Relaxed surfaces of S4Ba2La5As3 (R3m)

Miller indices refer to the conventional cell with roughly a = 4.4 Å, c = 74.1 Å. A slab's termination, or an adsorbate's site, needn't be the most stable one. Unless it was free, the lattice is the bulk crystal's, which may come from another functional.

A (11-20) slab with AsBa6La11S12 beyond the crystal's formula (As10Ba12La26S24), relaxed in r2SCAN:
72
Lattice="7.5432 0 0 2.5144 24.9936 0 0 0 26.6877" pbc="T T F"
Ba 5.026 23.098 7.837
S 2.604 24.945 7.838
Ba 5.279 2.035 7.883
S 7.552 21.04 8.034
S 2.934 3.858 8.09
S 2.491 14.243 8.163
La 7.676 15.744 8.191
La 2.286 19.502 8.166
La 4.867 12.769 8.268
S 3.807 0.025 9.842
Ba 1.296 1.945 9.866
S 3.779 21.16 9.955
Ba 8.823 23.169 9.981
As 3.74 10.806 10.051
As 8.746 17.718 10.116
S 6.241 3.862 10.209
La 3.787 5.348 10.176
La 6.202 9.192 10.228
La 8.81 12.609 10.231
S 6.248 14.303 10.206
La 3.721 15.97 10.214
La 6.301 19.509 10.169
S 0.017 0.012 12.222
S 2.497 3.855 12.242
As 5.023 7.297 12.16
Ba 5.041 23.133 12.233
Ba 5.022 1.837 12.273
La 7.456 5.532 12.339
La 2.519 9.074 12.289
As 7.479 10.79 12.266
La 4.993 12.595 12.284
S 2.473 14.284 12.279
La 7.49 15.994 12.268
As 5.013 17.772 12.274
La 2.501 19.475 12.28
S 7.536 21.19 12.262
La 3.684 5.532 14.349
Ba 1.25 1.837 14.415
S 6.268 3.855 14.445
La 6.291 9.074 14.398
As 3.707 10.79 14.422
La 8.765 12.595 14.404
S 6.244 14.284 14.408
La 3.719 15.994 14.42
As 8.784 17.772 14.414
La 6.272 19.475 14.408
S 3.764 21.19 14.426
S 3.789 0.012 14.465
As 1.251 7.297 14.528
Ba 8.812 23.133 14.454
S 2.469 3.862 16.479
La 7.558 5.348 16.512
La 2.431 9.192 16.46
La 5.038 12.609 16.457
S 2.476 14.303 16.482
La 7.492 15.97 16.474
La 2.529 19.509 16.519
As 7.512 10.806 16.637
As 4.975 17.718 16.572
S 7.55 21.16 16.733
Ba 5.052 23.169 16.707
S 0.035 0.025 16.846
Ba 5.067 1.945 16.822
La 8.639 12.769 18.42
S 6.263 14.243 18.525
La 3.904 15.744 18.496
La 6.057 19.502 18.521
S 6.706 3.858 18.597
S 3.78 21.04 18.653
Ba 1.508 2.035 18.805
S 6.375 24.945 18.85
Ba 8.798 23.098 18.851

A (11-20) slab with As2Ba6La10S10 beyond the crystal's formula (As11Ba12La25S22), relaxed in r2SCAN:
70
Lattice="7.5432 0 0 2.5144 24.9936 0 0 0 28.8652" pbc="T T F"
Ba 5.283 22.896 7.822
S 7.621 20.973 8.097
La 2.435 19.499 8.224
S 6.166 24.916 9.877
Ba 1.185 1.95 9.968
S 3.83 21.163 10.015
Ba 8.786 23.126 10.045
As 8.862 17.681 10.089
S 6.246 3.976 10.226
La 6.406 19.451 10.219
S 6.245 14.237 10.317
La 3.866 15.976 10.332
La 3.94 5.476 10.371
La 8.579 12.737 10.402
S 0.02 0.09 12.132
S 2.47 3.823 12.149
Ba 4.974 1.84 12.166
As 4.996 7.269 12.235
As 7.516 10.854 12.204
S 7.582 21.203 12.247
Ba 5.033 23.135 12.226
S 2.496 14.299 12.275
La 7.565 16.019 12.313
As 5.048 17.737 12.308
La 2.558 19.486 12.316
La 7.457 5.51 12.376
La 2.47 9.053 12.352
La 5.031 12.593 12.372
S 3.768 0.019 14.433
Ba 1.249 1.918 14.433
S 6.26 3.829 14.433
La 3.702 5.553 14.433
As 1.24 7.326 14.433
La 6.256 9.064 14.433
As 3.703 10.769 14.433
La 8.789 12.594 14.433
S 6.228 14.265 14.433
La 3.735 15.977 14.433
As 8.826 17.792 14.433
La 6.32 19.501 14.433
S 3.807 21.214 14.433
Ba 8.838 23.168 14.433
La 7.457 5.51 16.489
La 2.47 9.053 16.513
La 5.031 12.593 16.493
La 2.558 19.486 16.55
As 4.996 7.269 16.63
S 2.496 14.299 16.59
La 7.565 16.019 16.553
As 5.048 17.737 16.557
S 7.582 21.203 16.618
Ba 5.033 23.135 16.64
S 0.02 0.09 16.733
Ba 4.974 1.84 16.699
S 2.47 3.823 16.716
As 7.516 10.854 16.661
La 3.94 5.476 18.495
La 8.579 12.737 18.463
S 6.245 14.237 18.548
La 3.866 15.976 18.534
S 6.246 3.976 18.64
La 6.406 19.451 18.647
As 8.862 17.681 18.776
S 3.83 21.163 18.85
Ba 8.786 23.126 18.82
Ba 1.185 1.95 18.898
S 6.166 24.916 18.988
La 2.435 19.499 20.642
S 7.621 20.973 20.768
Ba 5.283 22.896 21.043

A (11-20) slab with As2Ba4La10S10 beyond the crystal's formula (As11Ba10La25S22), relaxed in r2SCAN:
68
Lattice="7.5432 0 0 2.5144 24.9936 0 0 0 28.8652" pbc="T T F"
S 7.767 20.784 8.07
La 2.524 19.403 8.251
Ba 8.575 23.111 9.906
S 3.686 0.109 10.056
Ba 1.276 1.968 10.065
As 8.861 17.633 10.108
S 3.72 21.069 10.079
S 6.287 4.011 10.233
La 6.402 19.44 10.153
S 6.26 14.217 10.305
La 3.89 15.945 10.342
La 3.977 5.5 10.386
La 8.597 12.732 10.397
S 7.523 0.038 12.074
Ba 4.996 23.161 12.13
Ba 5.008 1.869 12.203
S 2.495 3.858 12.191
As 5.029 7.303 12.23
As 7.532 10.856 12.2
S 7.55 21.199 12.203
La 2.493 9.067 12.341
S 2.493 14.288 12.282
La 7.562 15.996 12.317
As 5.058 17.742 12.299
La 2.546 19.461 12.325
La 7.497 5.554 12.368
La 5.041 12.588 12.366
Ba 1.253 1.901 14.433
S 6.32 3.877 14.433
La 3.738 5.586 14.433
As 1.272 7.351 14.433
La 6.278 9.082 14.433
As 3.718 10.776 14.433
La 8.796 12.589 14.433
S 6.223 14.253 14.433
La 3.738 15.972 14.433
As 8.812 17.777 14.433
La 6.299 19.492 14.433
S 3.795 21.214 14.433
Ba 8.805 23.16 14.433
S 6.252 24.978 14.433
La 7.497 5.554 16.497
La 2.493 9.067 16.524
La 5.041 12.588 16.499
La 7.562 15.996 16.548
La 2.546 19.461 16.54
As 5.029 7.303 16.635
S 2.493 14.288 16.583
As 5.058 17.742 16.567
Ba 5.008 1.869 16.663
S 2.495 3.858 16.674
As 7.532 10.856 16.666
S 7.55 21.199 16.662
Ba 4.996 23.161 16.735
S 7.523 0.038 16.791
La 3.977 5.5 18.479
La 8.597 12.732 18.469
La 3.89 15.945 18.523
S 6.287 4.011 18.633
S 6.26 14.217 18.56
La 6.402 19.44 18.713
S 3.686 0.109 18.809
Ba 1.276 1.968 18.8
As 8.861 17.633 18.758
S 3.72 21.069 18.787
Ba 8.575 23.111 18.96
La 2.524 19.403 20.614
S 7.767 20.784 20.795

A (11-20) slab with AsBa6La7S8 beyond the crystal's formula (As13Ba14La27S24), relaxed in r2SCAN:
78
Lattice="7.5432 0 0 2.5144 24.9936 0 0 0 28.8652" pbc="T T F"
S 0.1 0.022 7.838
Ba 5.026 23.033 7.84
Ba 5.3 1.887 7.87
S 7.579 20.995 8.039
La 2.357 19.465 8.233
S 3.788 0.017 9.795
Ba 1.236 1.909 9.993
S 3.799 21.166 9.981
Ba 8.832 23.148 9.978
S 6.135 3.772 10.065
As 1.263 7.264 10.126
As 8.824 17.676 10.097
La 6.375 19.481 10.186
La 3.687 5.518 10.293
La 6.455 8.908 10.271
S 6.272 14.276 10.32
La 3.869 15.982 10.317
La 8.615 12.788 10.374
S 0.029 0.047 12.187
Ba 4.995 1.86 12.246
S 2.489 3.845 12.235
As 5.025 7.26 12.216
As 7.5 10.844 12.203
S 7.552 21.192 12.239
Ba 5.041 23.125 12.217
La 7.512 5.509 12.259
La 2.471 9.009 12.325
La 4.99 12.621 12.343
S 2.485 14.319 12.288
La 7.546 16.033 12.323
As 5.034 17.76 12.293
La 2.541 19.499 12.313
Ba 1.24 1.894 14.433
S 6.246 3.814 14.433
La 3.764 5.536 14.433
As 1.239 7.242 14.433
La 6.245 9.054 14.433
As 3.723 10.835 14.433
La 8.777 12.592 14.433
S 6.221 14.27 14.433
La 3.733 16.003 14.433
As 8.817 17.81 14.433
La 6.304 19.513 14.433
S 3.811 21.231 14.433
Ba 8.827 23.136 14.433
S 6.267 24.978 14.433
La 2.471 9.009 16.54
La 4.99 12.621 16.522
La 7.546 16.033 16.542
Ba 4.995 1.86 16.62
S 2.489 3.845 16.63
La 7.512 5.509 16.606
As 5.025 7.26 16.649
S 2.485 14.319 16.577
As 5.034 17.76 16.572
La 2.541 19.499 16.552
S 7.552 21.192 16.626
Ba 5.041 23.125 16.648
S 0.029 0.047 16.679
As 7.5 10.844 16.662
La 8.615 12.788 18.491
S 6.272 14.276 18.545
La 3.869 15.982 18.548
La 3.687 5.518 18.573
La 6.455 8.908 18.594
As 1.263 7.264 18.739
La 6.375 19.481 18.68
S 6.135 3.772 18.8
As 8.824 17.676 18.768
Ba 1.236 1.909 18.873
S 3.799 21.166 18.885
Ba 8.832 23.148 18.887
S 3.788 0.017 19.071
La 2.357 19.465 20.632
S 7.579 20.995 20.826
S 0.1 0.022 21.027
Ba 5.3 1.887 20.996
Ba 5.026 23.033 21.025

A (11-20) slab with AsBa2La9S6 beyond the crystal's formula (As13Ba10La29S22), relaxed in r2SCAN:
74
Lattice="7.5432 0 0 2.5144 24.9936 0 0 0 28.8652" pbc="T T F"
S 2.476 14.313 8.163
La 4.855 12.806 8.279
La 7.624 15.793 8.282
S 3.824 0.021 10.016
Ba 1.376 1.925 10.038
Ba 8.788 23.077 10.036
As 3.772 10.827 10.074
As 8.701 17.757 10.06
S 6.307 3.94 10.208
La 6.235 9.211 10.232
La 1.28 12.624 10.235
S 6.244 14.289 10.246
La 3.662 15.969 10.249
S 3.804 21.12 10.196
La 3.992 5.434 10.345
La 6.129 19.436 10.271
S 0.036 0.008 12.061
Ba 5.069 1.844 12.198
S 2.555 3.814 12.197
As 5.088 7.288 12.207
La 2.483 19.487 12.227
S 7.556 21.185 12.165
Ba 5.063 23.158 12.162
La 7.573 5.489 12.33
La 2.533 9.075 12.299
As 7.519 10.813 12.267
La 5.012 12.6 12.316
S 2.477 14.283 12.324
La 7.503 15.983 12.309
As 5.001 17.766 12.311
Ba 1.307 1.89 14.433
S 6.358 3.853 14.433
La 3.794 5.548 14.433
As 1.295 7.253 14.433
La 6.31 9.03 14.433
As 3.721 10.796 14.433
La 8.77 12.561 14.433
S 6.259 14.29 14.433
La 3.729 16.006 14.433
As 8.787 17.782 14.433
La 6.27 19.497 14.433
S 3.776 21.184 14.433
Ba 8.839 23.128 14.433
S 6.323 24.987 14.433
La 7.573 5.489 16.536
La 5.012 12.6 16.55
S 2.477 14.283 16.542
La 2.533 9.075 16.566
As 7.519 10.813 16.598
La 7.503 15.983 16.556
As 5.001 17.766 16.554
La 2.483 19.487 16.638
Ba 5.069 1.844 16.667
S 2.555 3.814 16.668
As 5.088 7.288 16.658
S 7.556 21.185 16.701
Ba 5.063 23.158 16.703
S 0.036 0.008 16.804
La 3.992 5.434 18.52
La 6.235 9.211 18.633
La 1.28 12.624 18.63
S 6.244 14.289 18.619
La 3.662 15.969 18.616
La 6.129 19.436 18.594
S 6.307 3.94 18.657
S 3.804 21.12 18.67
S 3.824 0.021 18.849
Ba 1.376 1.925 18.827
As 3.772 10.827 18.791
As 8.701 17.757 18.805
Ba 8.788 23.077 18.83
La 4.855 12.806 20.586
La 7.624 15.793 20.583
S 2.476 14.313 20.703

A (11-20) slab with AsBa2La11S8 beyond the crystal's formula (As13Ba10La31S24), relaxed in r2SCAN:
78
Lattice="7.5432 0 0 2.5144 24.9936 0 0 0 28.8652" pbc="T T F"
S 7.784 20.818 8.042
S 2.523 14.243 8.142
La 7.699 15.745 8.192
La 2.526 19.427 8.205
La 4.919 12.782 8.268
Ba 8.556 23.12 9.906
S 3.664 0.106 10.068
Ba 1.262 1.962 10.058
As 3.808 10.825 10.075
As 8.794 17.696 10.126
La 6.328 19.478 10.101
S 3.703 21.081 10.06
S 6.219 3.966 10.235
La 6.266 9.205 10.244
La 1.328 12.632 10.236
S 6.302 14.289 10.224
La 3.779 15.947 10.213
La 3.923 5.475 10.355
S 7.512 0.035 12.078
Ba 4.978 23.154 12.129
Ba 4.992 1.859 12.223
S 2.5 3.846 12.205
As 5.066 7.31 12.211
S 7.538 21.198 12.203
La 7.534 5.516 12.332
La 2.537 9.096 12.303
As 7.534 10.828 12.269
La 5.035 12.608 12.306
S 2.511 14.297 12.328
La 7.528 15.989 12.279
As 5.049 17.78 12.288
La 2.522 19.454 12.299
Ba 1.249 1.894 14.433
S 6.315 3.874 14.433
La 3.766 5.574 14.433
As 1.275 7.272 14.433
La 6.31 9.046 14.433
As 3.74 10.823 14.433
La 8.794 12.576 14.433
S 6.28 14.299 14.433
La 3.777 16.023 14.433
As 8.8 17.762 14.433
La 6.28 19.497 14.433
S 3.765 21.202 14.433
Ba 8.79 23.152 14.433
S 6.232 24.948 14.433
La 7.534 5.516 16.534
S 2.511 14.297 16.538
Ba 4.992 1.859 16.643
La 2.537 9.096 16.562
As 7.534 10.828 16.596
La 5.035 12.608 16.56
La 7.528 15.989 16.587
As 5.049 17.78 16.577
La 2.522 19.454 16.566
S 2.5 3.846 16.661
As 5.066 7.31 16.654
S 7.538 21.198 16.663
Ba 4.978 23.154 16.736
S 7.512 0.035 16.787
La 3.923 5.475 18.51
S 6.219 3.966 18.63
La 6.266 9.205 18.622
La 1.328 12.632 18.629
S 6.302 14.289 18.641
La 3.779 15.947 18.652
As 8.794 17.696 18.739
S 3.664 0.106 18.797
Ba 1.262 1.962 18.808
As 3.808 10.825 18.79
La 6.328 19.478 18.764
S 3.703 21.081 18.805
Ba 8.556 23.12 18.959
La 4.919 12.782 20.597
S 2.523 14.243 20.723
La 7.699 15.745 20.673
La 2.526 19.427 20.66
S 7.784 20.818 20.824

A (11-20) slab with As2Ba8La8S10 beyond the crystal's formula (As11Ba14La23S22), relaxed in r2SCAN:
70
Lattice="7.5432 0 0 2.5144 24.9936 0 0 0 28.8652" pbc="T T F"
S 0.032 0.011 7.885
Ba 5.278 1.947 7.904
Ba 4.886 23.119 7.882
S 3.831 0.023 9.796
Ba 1.268 1.92 10.001
Ba 8.9 23.099 10.002
S 6.231 3.878 10.114
As 8.84 17.706 10.143
S 3.977 21.224 10.063
La 3.851 5.418 10.336
S 6.17 14.236 10.334
La 6.438 19.475 10.305
La 8.51 12.749 10.418
La 3.698 15.932 10.401
S 0.036 0.013 12.167
Ba 5.029 1.866 12.248
S 2.484 3.84 12.233
As 4.974 7.236 12.197
As 7.482 10.823 12.198
As 5.045 17.761 12.249
La 2.582 19.499 12.225
S 7.616 21.177 12.236
Ba 5.105 23.157 12.23
La 7.433 5.496 12.345
S 2.452 14.27 12.324
La 7.54 16.03 12.312
La 2.438 9.014 12.354
La 4.998 12.579 12.382
S 3.81 0.012 14.433
Ba 1.26 1.894 14.433
S 6.289 3.839 14.433
La 3.706 5.546 14.433
As 1.207 7.285 14.433
La 6.222 9.032 14.433
As 3.667 10.735 14.433
La 8.75 12.556 14.433
S 6.198 14.256 14.433
La 3.724 15.99 14.433
As 8.842 17.819 14.433
La 6.331 19.491 14.433
S 3.844 21.203 14.433
Ba 8.872 23.138 14.433
La 7.433 5.496 16.521
La 2.438 9.014 16.511
La 4.998 12.579 16.483
S 2.452 14.27 16.541
Ba 5.029 1.866 16.617
S 2.484 3.84 16.632
La 7.54 16.03 16.553
As 5.045 17.761 16.616
La 2.582 19.499 16.64
S 7.616 21.177 16.629
Ba 5.105 23.157 16.635
S 0.036 0.013 16.698
As 4.974 7.236 16.668
As 7.482 10.823 16.667
La 8.51 12.749 18.447
La 3.851 5.418 18.53
S 6.17 14.236 18.531
La 3.698 15.932 18.464
La 6.438 19.475 18.561
As 8.84 17.706 18.722
S 6.231 3.878 18.751
S 3.977 21.224 18.802
Ba 1.268 1.92 18.864
Ba 8.9 23.099 18.863
S 3.831 0.023 19.069
S 0.032 0.011 20.98
Ba 5.278 1.947 20.962
Ba 4.886 23.119 20.984

A (11-20) slab with As2Ba4La4S8 beyond the crystal's formula (As14Ba12La24S24), relaxed in r2SCAN:
74
Lattice="7.5432 0 0 2.5144 24.9936 0 0 0 26.6877" pbc="T T F"
Ba 5.297 2.041 7.83
Ba 5.101 23.083 7.787
S 2.642 24.896 7.782
As 4.957 17.798 7.942
S 2.917 3.745 8.023
S 7.673 21.098 8.003
S 2.116 14.438 8.174
La 7.37 15.979 8.233
La 2.496 19.46 8.164
S 3.807 0.001 9.817
Ba 1.261 1.916 9.797
Ba 8.858 23.177 9.935
La 3.756 15.995 10.036
La 6.294 19.512 10.047
S 3.819 21.21 9.976
La 3.527 5.408 10.083
As 8.788 17.76 10.124
S 6.136 3.754 10.197
As 1.115 7.239 10.201
As 3.841 10.841 10.195
La 1.458 12.624 10.181
S 6.348 14.344 10.212
La 6.254 9.043 10.271
S 0.012 0.004 12.222
Ba 4.973 1.812 12.241
S 2.428 3.806 12.222
La 7.43 5.49 12.172
As 4.967 7.216 12.179
La 2.478 9.03 12.167
As 7.535 10.844 12.193
La 5.054 12.574 12.229
S 2.522 14.283 12.248
As 5.027 17.784 12.22
Ba 5.068 23.148 12.223
La 7.542 16.057 12.344
La 2.524 19.496 12.322
S 7.587 21.222 12.265
La 3.771 16.057 14.344
Ba 1.201 1.812 14.447
S 6.294 14.283 14.439
La 6.296 19.496 14.365
S 3.815 21.222 14.423
S 3.784 0.004 14.466
S 6.199 3.806 14.466
La 3.659 5.49 14.516
As 1.196 7.216 14.509
La 6.25 9.03 14.521
As 3.763 10.844 14.494
La 1.283 12.574 14.459
As 8.799 17.784 14.468
Ba 8.84 23.148 14.464
La 2.483 9.043 16.417
S 2.365 3.754 16.49
As 4.887 7.239 16.487
As 7.613 10.841 16.493
La 5.23 12.624 16.507
S 2.577 14.344 16.475
La 7.298 5.408 16.605
As 5.016 17.76 16.563
La 2.522 19.512 16.641
La 7.528 15.995 16.652
S 7.59 21.21 16.712
Ba 5.086 23.177 16.753
S 0.035 0.001 16.871
Ba 5.033 1.916 16.891
S 5.888 14.438 18.514
La 3.599 15.979 18.455
La 6.268 19.46 18.523
S 6.688 3.745 18.665
As 8.728 17.798 18.745
S 3.902 21.098 18.685
Ba 1.526 2.041 18.858
Ba 8.872 23.083 18.901
S 6.414 24.896 18.905

A (11-20) slab with Ba8La10S10 beyond the crystal's formula (As9Ba14La25S22), relaxed in r2SCAN:
70
Lattice="7.5432 0 0 2.5144 24.9936 0 0 0 28.8652" pbc="T T F"
S 0.001 0.007 7.89
Ba 5.229 1.929 7.894
Ba 4.836 23.092 7.903
S 3.774 0.017 9.806
Ba 1.226 1.915 9.996
Ba 8.834 23.105 10.005
S 6.176 3.861 10.101
S 3.885 21.172 10.115
La 3.805 5.434 10.293
S 6.264 14.287 10.308
La 6.254 19.602 10.325
La 6.353 8.986 10.388
La 8.611 12.782 10.356
La 3.915 15.802 10.389
S 0.006 0.017 12.178
S 2.477 3.856 12.218
As 5 7.241 12.239
As 7.535 10.836 12.238
As 5.053 17.753 12.233
S 7.592 21.168 12.239
Ba 5.003 1.871 12.25
La 7.475 5.492 12.339
S 2.511 14.274 12.309
La 2.596 19.522 12.325
Ba 5.065 23.159 12.254
La 2.482 9.023 12.359
La 5.04 12.604 12.385
La 7.534 15.963 12.372
S 3.779 0.016 14.433
Ba 1.244 1.897 14.433
S 6.267 3.83 14.433
La 3.727 5.52 14.433
As 1.238 7.249 14.433
La 6.262 9.037 14.433
As 3.713 10.776 14.433
La 8.807 12.589 14.433
S 6.283 14.279 14.433
La 3.759 15.987 14.433
As 8.855 17.791 14.433
La 6.343 19.467 14.433
S 3.792 21.175 14.433
Ba 8.829 23.132 14.433
La 7.475 5.492 16.527
La 2.482 9.023 16.506
La 5.04 12.604 16.481
La 7.534 15.963 16.493
La 2.596 19.522 16.54
Ba 5.003 1.871 16.615
S 2.477 3.856 16.647
As 5 7.241 16.626
As 7.535 10.836 16.627
S 2.511 14.274 16.556
As 5.053 17.753 16.632
S 7.592 21.168 16.626
Ba 5.065 23.159 16.612
S 0.006 0.017 16.687
La 6.353 8.986 18.477
La 8.611 12.782 18.509
La 3.915 15.802 18.477
La 6.254 19.602 18.541
La 3.805 5.434 18.572
S 6.264 14.287 18.557
S 6.176 3.861 18.764
S 3.885 21.172 18.75
Ba 1.226 1.915 18.869
Ba 8.834 23.105 18.86
S 3.774 0.017 19.059
S 0.001 0.007 20.975
Ba 5.229 1.929 20.972
Ba 4.836 23.092 20.962

A (11-20) slab with Ba4S6 beyond the crystal's formula (As12Ba12La20S22), relaxed in r2SCAN:
66
Lattice="7.5432 0 0 2.5144 24.9936 0 0 0 26.6877" pbc="T T F"
S 0.002 0 7.762
Ba 5.181 2.024 7.813
Ba 4.884 22.983 7.811
S 2.83 3.799 8.029
S 7.233 21.193 8.033
S 3.772 0.001 9.827
Ba 1.202 1.917 9.778
Ba 8.859 23.088 9.779
La 3.466 5.418 10.084
As 3.692 10.921 10.127
La 6.591 19.59 10.09
S 6.057 3.777 10.205
As 1.029 7.274 10.203
As 9.036 17.681 10.171
S 4 21.215 10.196
La 6.178 9.071 10.264
La 1.272 12.631 10.346
S 6.341 14.304 10.268
La 3.87 15.948 10.354
La 2.427 9.049 12.147
S 0 -0.002 12.165
Ba 4.936 1.793 12.224
S 2.371 3.827 12.231
La 7.365 5.497 12.164
As 4.917 7.254 12.178
As 7.49 10.841 12.21
La 5.011 12.59 12.216
La 7.645 16.011 12.215
As 5.158 17.779 12.199
La 2.691 19.508 12.16
S 7.688 21.169 12.235
Ba 5.122 23.207 12.221
S 2.559 14.298 12.279
S 6.33 14.298 14.409
S 3.772 -0.002 14.523
Ba 1.165 1.793 14.463
S 6.143 3.827 14.456
La 3.594 5.497 14.524
As 1.145 7.254 14.51
La 6.198 9.049 14.541
As 3.719 10.841 14.478
La 8.783 12.59 14.472
La 3.874 16.011 14.473
As 8.93 17.779 14.488
La 6.462 19.508 14.528
S 3.917 21.169 14.452
Ba 8.893 23.207 14.467
La 5.044 12.631 16.342
La 7.642 15.948 16.333
La 2.406 9.071 16.424
S 2.57 14.304 16.42
S 2.286 3.777 16.483
As 4.801 7.274 16.484
As 5.265 17.681 16.517
S 7.772 21.215 16.491
La 7.237 5.418 16.604
As 7.463 10.921 16.56
La 2.82 19.59 16.597
S 0.001 0.001 16.861
Ba 4.973 1.917 16.909
Ba 5.087 23.088 16.909
S 6.601 3.799 18.658
S 3.461 21.193 18.655
S 3.774 0 18.925
Ba 1.409 2.024 18.874
Ba 8.656 22.983 18.877

A (11-20) slab with AsBa6La5S10 beyond the crystal's formula (As13Ba14La25S26), relaxed in r2SCAN:
78
Lattice="7.5432 0 0 2.5144 24.9936 0 0 0 28.8652" pbc="T T F"
S 0.027 0.043 7.796
Ba 5.203 2.005 7.806
Ba 4.883 22.979 7.825
S 2.888 3.897 8.071
S 7.232 21.204 8.056
S 3.808 0.029 9.806
Ba 1.274 1.931 9.82
Ba 8.862 23.086 9.803
As 3.587 10.854 10.127
La 6.542 19.57 10.087
S 6.202 3.852 10.168
La 3.756 5.315 10.174
As 8.963 17.635 10.172
S 3.965 21.196 10.167
La 5.95 9.222 10.26
S 6.265 14.262 10.337
La 8.719 12.647 10.402
La 3.799 15.937 10.39
S 0.031 0.01 12.189
Ba 5.023 1.815 12.209
S 2.463 3.834 12.238
As 4.956 7.273 12.169
As 7.438 10.807 12.229
As 5.103 17.768 12.233
La 2.626 19.492 12.19
S 7.639 21.165 12.229
Ba 5.106 23.185 12.188
La 7.424 5.482 12.333
La 2.431 9.068 12.325
La 4.943 12.559 12.309
S 2.493 14.282 12.327
La 7.583 16.028 12.288
S 3.814 0.005 14.433
Ba 1.242 1.873 14.433
S 6.238 3.844 14.433
La 3.688 5.578 14.433
As 1.165 7.219 14.433
La 6.207 9.005 14.433
As 3.664 10.779 14.433
La 8.73 12.568 14.433
S 6.272 14.287 14.433
La 3.79 15.989 14.433
As 8.884 17.816 14.433
La 6.366 19.475 14.433
S 3.891 21.2 14.433
Ba 8.901 23.136 14.433
La 7.424 5.482 16.532
La 2.431 9.068 16.54
S 2.493 14.282 16.538
S 2.463 3.834 16.627
As 7.438 10.807 16.636
La 4.943 12.559 16.556
La 7.583 16.028 16.577
As 5.103 17.768 16.632
S 7.639 21.165 16.637
S 0.031 0.01 16.676
Ba 5.023 1.815 16.656
As 4.956 7.273 16.696
La 2.626 19.492 16.676
Ba 5.106 23.185 16.678
La 8.719 12.647 18.464
S 6.265 14.262 18.528
La 3.799 15.937 18.476
La 5.95 9.222 18.605
S 6.202 3.852 18.697
La 3.756 5.315 18.691
As 3.587 10.854 18.738
As 8.963 17.635 18.694
S 3.965 21.196 18.699
La 6.542 19.57 18.778
Ba 1.274 1.931 19.046
S 3.808 0.029 19.06
Ba 8.862 23.086 19.062
S 2.888 3.897 20.794
S 7.232 21.204 20.809
Ba 4.883 22.979 21.04
S 0.027 0.043 21.069
Ba 5.203 2.005 21.059

A (11-20) slab with AsBa6La3S8 beyond the crystal's formula (As13Ba14La23S24), relaxed in r2SCAN:
74
Lattice="7.5432 0 0 2.5144 24.9936 0 0 0 28.8652" pbc="T T F"
S 0.02 0.162 7.817
Ba 5.199 1.884 7.849
Ba 4.816 22.962 7.858
S 7.186 21.264 8.047
S 3.751 0.047 9.791
Ba 8.821 23.076 9.836
Ba 1.202 1.915 9.999
S 6.118 3.783 10.026
As 1.319 7.26 10.123
La 6.473 19.598 10.093
As 8.847 17.726 10.182
S 3.894 21.229 10.177
La 3.716 5.516 10.306
La 6.571 8.938 10.306
S 5.919 14.343 10.338
La 3.659 15.957 10.375
S 0.02 0.029 12.175
Ba 5.01 1.864 12.221
S 2.501 3.832 12.232
La 7.517 5.483 12.242
As 5.054 7.26 12.195
As 7.573 10.798 12.215
La 7.542 15.967 12.174
As 5.068 17.779 12.208
La 2.564 19.498 12.216
S 7.601 21.186 12.231
Ba 5.081 23.175 12.22
La 2.455 8.944 12.395
La 5.118 12.622 12.375
S 2.581 14.306 12.369
S 3.803 0.016 14.433
Ba 1.248 1.902 14.433
S 6.263 3.803 14.433
La 3.793 5.524 14.433
As 1.24 7.173 14.433
La 6.26 9.025 14.433
As 3.772 10.83 14.433
La 1.284 12.503 14.433
S 6.314 14.251 14.433
La 3.781 16.069 14.433
As 8.8 17.746 14.433
La 6.328 19.469 14.433
S 3.85 21.207 14.433
Ba 8.867 23.144 14.433
La 2.455 8.944 16.47
La 5.118 12.622 16.49
S 2.581 14.306 16.496
Ba 5.01 1.864 16.644
S 2.501 3.832 16.633
La 7.517 5.483 16.624
La 2.564 19.498 16.649
S 7.601 21.186 16.634
Ba 5.081 23.175 16.646
S 0.02 0.029 16.69
As 5.054 7.26 16.67
As 7.573 10.798 16.65
La 7.542 15.967 16.691
As 5.068 17.779 16.657
S 5.919 14.343 18.528
La 3.659 15.957 18.49
La 3.716 5.516 18.56
La 6.571 8.938 18.559
As 1.319 7.26 18.742
As 8.847 17.726 18.684
S 3.894 21.229 18.688
S 6.118 3.783 18.84
La 6.473 19.598 18.772
Ba 1.202 1.915 18.866
Ba 8.821 23.076 19.029
S 3.751 0.047 19.075
S 7.186 21.264 20.818
S 0.02 0.162 21.048
Ba 5.199 1.884 21.016
Ba 4.816 22.962 21.007

A (11-20) slab with As2La4S4 beyond the crystal's formula (As14Ba8La24S20), relaxed in r2SCAN:
66
Lattice="7.5432 0 0 2.5144 24.9936 0 0 0 26.6877" pbc="T T F"
As 5.058 17.702 7.964
S 7.873 20.941 8.015
S 2.199 14.387 8.176
La 7.458 15.941 8.204
La 2.646 19.489 8.158
Ba 8.538 23.132 9.903
Ba 1.146 1.932 10.017
La 3.82 15.952 10.028
La 6.322 19.521 9.967
S 3.578 0.102 10.108
As 1.274 7.182 10.112
As 8.841 17.739 10.101
S 3.713 21.133 10.125
As 3.935 10.828 10.16
La 1.521 12.611 10.198
S 6.423 14.324 10.197
S 6.105 3.848 10.259
La 3.741 5.549 10.328
La 6.34 9.074 10.282
S 7.468 0.03 12.061
S 2.44 3.818 12.148
La 7.51 5.529 12.137
Ba 4.914 1.821 12.208
As 5.035 7.259 12.237
La 2.552 9.073 12.156
As 7.595 10.834 12.214
La 5.117 12.57 12.236
As 5.063 17.777 12.217
S 7.547 21.231 12.215
Ba 4.953 23.156 12.173
S 2.581 14.28 12.255
La 7.585 16.029 12.343
La 2.541 19.482 12.322
La 3.814 16.029 14.345
S 6.352 14.28 14.433
La 6.313 19.482 14.366
Ba 1.143 1.821 14.48
S 6.212 3.818 14.54
As 1.264 7.259 14.45
La 6.324 9.073 14.531
As 3.823 10.834 14.474
La 1.346 12.57 14.451
As 8.834 17.777 14.47
S 3.776 21.231 14.473
Ba 8.725 23.156 14.515
S 3.696 0.03 14.627
La 3.738 5.529 14.55
S 2.333 3.848 16.428
La 7.512 5.549 16.36
La 2.568 9.074 16.405
As 7.707 10.828 16.527
La 5.293 12.611 16.49
S 2.651 14.324 16.491
S 7.349 0.102 16.579
As 5.046 7.182 16.576
As 5.069 17.739 16.586
S 7.484 21.133 16.563
Ba 4.918 1.932 16.671
La 7.592 15.952 16.66
La 2.55 19.521 16.721
Ba 4.767 23.132 16.785
S 5.97 14.387 18.511
La 3.687 15.941 18.483
La 6.418 19.489 18.53
As 8.83 17.702 18.724
S 4.102 20.941 18.673
